Relaxed crystal structures

CsThIr4Si4 (P4/mmm), relaxed in r2SCAN+rVV10:
{"group": "P4/mmm", "cell": {"a": 4.11, "c": 12.073}, "sites": [["Th", "1a", 0, 0, 0], ["Cs", "1d", 0.5, 0.5, 0.5], ["Ir", "4i", 0, 0.5, 0.204], ["Si", "2h", 0.5, 0.5, 0.1026], ["Si", "2g", 0, 0, 0.3044]]}

KThIr3Si3 (P4/nmm), relaxed in r2SCAN+rVV10:
{"group": "P4/nmm", "origin": 2, "cell": {"a": 4.148, "c": 19.783}, "sites": [["Si", "2a", 0.75, 0.25, 0], ["Ir", "2c", 0.25, 0.25, 0.0647], ["Th", "2c", 0.25, 0.25, 0.8792], ["Si", "2c", 0.25, 0.25, 0.1868], ["Ir", "4f", 0.75, 0.25, 0.2501], ["Si", "2c", 0.25, 0.25, 0.69], ["K", "2c", 0.25, 0.25, 0.3981]]}

CsThIr3Si3 (P4/nmm), relaxed in r2SCAN+rVV10:
{"group": "P4/nmm", "origin": 2, "cell": {"a": 4.151, "c": 22.012}, "sites": [["Si", "2a", 0.75, 0.25, 0], ["Ir", "2c", 0.25, 0.25, 0.058], ["Th", "2c", 0.25, 0.25, 0.8914], ["Si", "2c", 0.25, 0.25, 0.1678], ["Ir", "4f", 0.75, 0.25, 0.2244], ["Si", "2c", 0.25, 0.25, 0.7222], ["Cs", "2c", 0.25, 0.25, 0.3778]]}

NaThIr3Si3 (P4/nmm), relaxed in r2SCAN+rVV10:
{"group": "P4/nmm", "origin": 2, "cell": {"a": 4.145, "c": 16.579}, "sites": [["Si", "2a", 0.75, 0.25, 0], ["Ir", "2c", 0.25, 0.25, 0.0772], ["Th", "2c", 0.25, 0.25, 0.8551], ["Si", "2c", 0.25, 0.25, 0.2227], ["Ir", "4f", 0.75, 0.25, 0.2987], ["Si", "2c", 0.25, 0.25, 0.6282], ["Na", "2c", 0.25, 0.25, 0.4397]]}

K5Th4Ir12Si12 (Cmmm), relaxed in r2SCAN+rVV10:
{"group": "Cmmm", "cell": {"a": 5.865, "b": 45.579, "c": 5.866}, "sites": [["K", "2a", 0, 0, 0], ["K", "4j", 0, 0.0773, 0.5], ["K", "4i", 0, 0.4227, 0], ["Si", "4i", 0, 0.1152, 0], ["Si", "4j", 0, 0.3843, 0.5], ["Ir", "16r", 0.2497, 0.1414, 0.2496], ["Si", "4j", 0, 0.1689, 0.5], ["Si", "4i", 0, 0.3311, 0], ["Th", "4i", 0, 0.1975, 0], ["Th", "4j", 0, 0.3025, 0.5], ["Ir", "4j", 0, 0.2219, 0.5], ["Ir", "4i", 0, 0.2781, 0], ["Si", "8m", 0.25, 0.25, 0.25]]}

K5Pa4Ir12Si12 (Cmmm), relaxed in r2SCAN+rVV10:
{"group": "Cmmm", "cell": {"a": 5.8, "b": 45.506, "c": 5.799}, "sites": [["K", "2a", 0, 0, 0], ["K", "4j", 0, 0.0778, 0.5], ["K", "4i", 0, 0.4222, 0], ["Si", "4i", 0, 0.1156, 0], ["Si", "4j", 0, 0.3839, 0.5], ["Ir", "16r", 0.2496, 0.1434, 0.2496], ["Si", "4j", 0, 0.1701, 0.5], ["Si", "4i", 0, 0.3299, 0], ["Pa", "4i", 0, 0.1978, 0], ["Pa", "4j", 0, 0.3022, 0.5], ["Ir", "4j", 0, 0.222, 0.5], ["Ir", "4i", 0, 0.278, 0], ["Si", "8m", 0.25, 0.25, 0.25]]}

Cs2Th3Ir7Si7 (Amm2), relaxed in r2SCAN+rVV10:
{"group": "Amm2", "cell": {"a": 4.131, "b": 4.137, "c": 51.674}, "sites": [["Cs", "2b", 0.5, 0, 0.5], ["Si", "2a", 0, 0, 0.0426], ["Ir", "2b", 0.5, 0, 0.0656], ["Ir", "2a", 0, 0, 0.5655], ["Si", "2b", 0.5, 0, 0.5898], ["Th", "2a", 0, 0, 0.115], ["Ir", "2b", 0.5, 0, 0.6365], ["Si", "2b", 0.5, 0, 0.1616], ["Si", "2a", 0, 0, 0.6616], ["Ir", "2a", 0, 0, 0.1858], ["Th", "2b", 0.5, 0, 0.7098], ["Si", "2a", 0, 0, 0.2328], ["Ir", "2a", 0, 0, 0.7593], ["Th", "2b", 0.5, 0, 0.2787], ["Si", "2a", 0, 0, 0.8058], ["Ir", "2a", 0, 0, 0.3298], ["Ir", "2b", 0.5, 0, 0.8295], ["Si", "2b", 0.5, 0, 0.3526], ["Cs", "2a", 0, 0, 0.8949]]}

KThIr3Si2B (P4/nmm), relaxed in r2SCAN+rVV10:
{"group": "P4/nmm", "origin": 2, "cell": {"a": 4.082, "c": 19.962}, "sites": [["Si", "2a", 0.75, 0.25, 0], ["Ir", "2c", 0.25, 0.25, 0.0661], ["Th", "2c", 0.25, 0.25, 0.8767], ["Si", "2c", 0.25, 0.25, 0.1872], ["Ir", "4f", 0.75, 0.25, 0.2512], ["B", "2c", 0.25, 0.25, 0.7143], ["K", "2c", 0.25, 0.25, 0.3901]]}

Cs5Th4Ir12Si8B4 (Cmmm), relaxed in r2SCAN+rVV10:
{"group": "Cmmm", "cell": {"a": 5.781, "b": 52, "c": 5.78}, "sites": [["Cs", "2a", 0, 0, 0], ["Cs", "4j", 0, 0.0942, 0.5], ["Cs", "4i", 0, 0.4057, 0], ["B", "4i", 0, 0.1404, 0], ["B", "4j", 0, 0.3598, 0.5], ["Ir", "16r", 0.2501, 0.1538, 0.2501], ["Si", "4j", 0, 0.1782, 0.5], ["Si", "4i", 0, 0.3218, 0], ["Th", "4i", 0, 0.2026, 0], ["Th", "4j", 0, 0.2973, 0.5], ["Ir", "4j", 0, 0.2247, 0.5], ["Ir", "4i", 0, 0.2753, 0], ["Si", "8m", 0.25, 0.25, 0.25]]}

K3Th4Ir10Si10 (I4/mmm), relaxed in r2SCAN+rVV10:
{"group": "I4/mmm", "cell": {"a": 4.157, "c": 67.237}, "sites": [["K", "2a", 0, 0, 0], ["K", "4e", 0, 0, 0.4411], ["Si", "4e", 0, 0, 0.0853], ["Ir", "8g", 0, 0.5, 0.1028], ["Si", "4e", 0, 0, 0.3786], ["Th", "4e", 0, 0, 0.1407], ["Ir", "4e", 0, 0, 0.3428], ["Si", "8g", 0, 0.5, 0.1763], ["Ir", "4e", 0, 0, 0.1948], ["Th", "4e", 0, 0, 0.2876], ["Si", "4e", 0, 0, 0.2308], ["Ir", "4d", 0, 0.5, 0.25]]}

Na2Th2Ir5Si5 (P4/nmm), relaxed in r2SCAN+rVV10:
{"group": "P4/nmm", "origin": 2, "cell": {"a": 4.153, "c": 30.793}, "sites": [["Ir", "2a", 0.75, 0.25, 0], ["Si", "2c", 0.25, 0.25, 0.0419], ["Th", "2c", 0.25, 0.25, 0.9175], ["Ir", "2c", 0.25, 0.25, 0.1204], ["Si", "4f", 0.75, 0.25, 0.1611], ["Ir", "2c", 0.25, 0.25, 0.7974], ["Th", "2c", 0.25, 0.25, 0.2389], ["Si", "2c", 0.25, 0.25, 0.7192], ["Ir", "4f", 0.75, 0.25, 0.3217], ["Si", "2c", 0.25, 0.25, 0.3611], ["Na", "2c", 0.25, 0.25, 0.6026], ["Na", "2c", 0.25, 0.25, 0.4646]]}

Na2Th2Ir5Si5 (P4/nmm), relaxed in r2SCAN:
{"group": "P4/nmm", "origin": 2, "cell": {"a": 4.164, "c": 30.939}, "sites": [["Ir", "2a", 0.75, 0.25, 0], ["Si", "2c", 0.25, 0.25, 0.0418], ["Th", "2c", 0.25, 0.25, 0.9175], ["Ir", "2c", 0.25, 0.25, 0.1201], ["Si", "4f", 0.75, 0.25, 0.1607], ["Ir", "2c", 0.25, 0.25, 0.798], ["Th", "2c", 0.25, 0.25, 0.2382], ["Si", "2c", 0.25, 0.25, 0.7199], ["Ir", "4f", 0.75, 0.25, 0.3209], ["Si", "2c", 0.25, 0.25, 0.3599], ["Na", "2c", 0.25, 0.25, 0.6036], ["Na", "2c", 0.25, 0.25, 0.4642]]}

Na2Th2Ir5Si5 (P4/mmm), relaxed in r2SCAN+rVV10:
{"group": "P4/mmm", "cell": {"a": 4.151, "c": 62.028}, "sites": [["Na", "1a", 0, 0, 0], ["Si", "2h", 0.5, 0.5, 0.0196], ["Ir", "4i", 0, 0.5, 0.0391], ["Si", "2g", 0, 0, 0.0593], ["Th", "2h", 0.5, 0.5, 0.0802], ["Ir", "2g", 0, 0, 0.0982], ["Si", "4i", 0, 0.5, 0.1189], ["Ir", "2h", 0.5, 0.5, 0.1391], ["Th", "2g", 0, 0, 0.1582], ["Si", "2h", 0.5, 0.5, 0.178], ["Ir", "4i", 0, 0.5, 0.1989], ["Si", "2g", 0, 0, 0.2198], ["Th", "2h", 0.5, 0.5, 0.2397], ["Ir", "2g", 0, 0, 0.2588], ["Si", "4i", 0, 0.5, 0.279], ["Ir", "2h", 0.5, 0.5, 0.2997], ["Th", "2g", 0, 0, 0.3177], ["Si", "2h", 0.5, 0.5, 0.3385], ["Ir", "4i", 0, 0.5, 0.3588], ["Si", "2g", 0, 0, 0.3783], ["Na", "2h", 0.5, 0.5, 0.3963], ["Na", "2g", 0, 0, 0.4298], ["Na", "2h", 0.5, 0.5, 0.465], ["Na", "1b", 0, 0, 0.5]]}

Na2Th2Ir5Si5 (Amm2), relaxed in r2SCAN+rVV10:
{"group": "Amm2", "cell": {"a": 4.115, "b": 4.093, "c": 30.732}, "sites": [["Na", "2b", 0.5, 0, 0.5], ["Si", "2a", 0, 0, 0.0359], ["Ir", "2b", 0.5, 0, 0.0761], ["Ir", "2a", 0, 0, 0.5777], ["Si", "2b", 0.5, 0, 0.6164], ["Th", "2a", 0, 0, 0.1604], ["Si", "2b", 0.5, 0, 0.6956], ["Ir", "2a", 0, 0, 0.7386], ["Th", "2b", 0.5, 0, 0.2726], ["Si", "2a", 0, 0, 0.8169], ["Ir", "2a", 0, 0, 0.3576], ["Ir", "2b", 0.5, 0, 0.8582], ["Si", "2b", 0.5, 0, 0.3977], ["Na", "2a", 0, 0, 0.9348]]}
